Relaxed crystal structures

TlH2SI (Pmma), relaxed in r2SCAN+rVV10:
{"group": "Pmma", "cell": {"a": 9.238, "b": 5.073, "c": 6.106}, "sites": [["Tl", "2a", 0, 0, 0], ["H", "4k", 0.25, 0.1935, 0.5485], ["S", "2e", 0.25, 0, 0.3955], ["I", "2f", 0.25, 0.5, 0.9198]]}

TlAlS2 (I4/mcm), relaxed in r2SCAN+rVV10:
{"group": "I4/mcm", "cell": {"a": 7.804, "c": 6.104}, "sites": [["Tl", "4a", 0, 0, 0.25], ["Al", "4b", 0, 0.5, 0.25], ["S", "8h", 0.1533, 0.6533, 0]]}

TlAlSBr2 (Immm), relaxed in r2SCAN+rVV10:
{"group": "Immm", "cell": {"a": 8.57, "b": 7.113, "c": 9.755}, "sites": [["Tl", "4f", 0.2476, 0.5, 0], ["Al", "4i", 0, 0, 0.142], ["S", "4e", 0.2019, 0, 0], ["Br", "8l", 0, 0.2533, 0.2946]]}

TlAlSBr2 (P212121), relaxed in r2SCAN+rVV10:
{"group": "P2_12_12_1", "cell": {"a": 6.061, "b": 7.219, "c": 13.542}, "sites": [["Tl", "4a", 0.7469, 0.6594, 0.1304], ["Al", "4a", 0.3709, 0.2277, 0.0668], ["S", "4a", 0.7362, 0.2277, 0.0826], ["Br", "4a", 0.2498, 0.4574, 0.1784], ["Br", "4a", 0.2529, 0.9417, 0.1322]]}

TlLuSCl2 (Pnma), relaxed in r2SCAN+rVV10:
{"group": "Pnma", "cell": {"a": 8.938, "b": 3.921, "c": 14.849}, "sites": [["Tl", "4c", 0.4094, 0.25, 0.8094], ["Lu", "4c", 0.1553, 0.25, 0.0516], ["Cl", "4c", 0.3042, 0.25, 0.2015], ["Cl", "4c", 0.1626, 0.25, 0.4948], ["S", "4c", 0.0181, 0.25, 0.8943]]}

TlAlSBr2 (P21), relaxed in r2SCAN+rVV10:
{"group": "P2_1", "cell": {"a": 7.198, "b": 6.101, "c": 7.49, "beta": 116.61}, "sites": [["Tl", "2a", 0.6595, 0.747, 0.2606], ["Al", "2a", 0.0701, 0.3904, 0.1319], ["S", "2a", 0.0772, 0.7517, 0.1713], ["Br", "2a", 0.9024, 0.2623, 0.3211], ["Br", "2a", 0.4151, 0.2708, 0.3115]]}
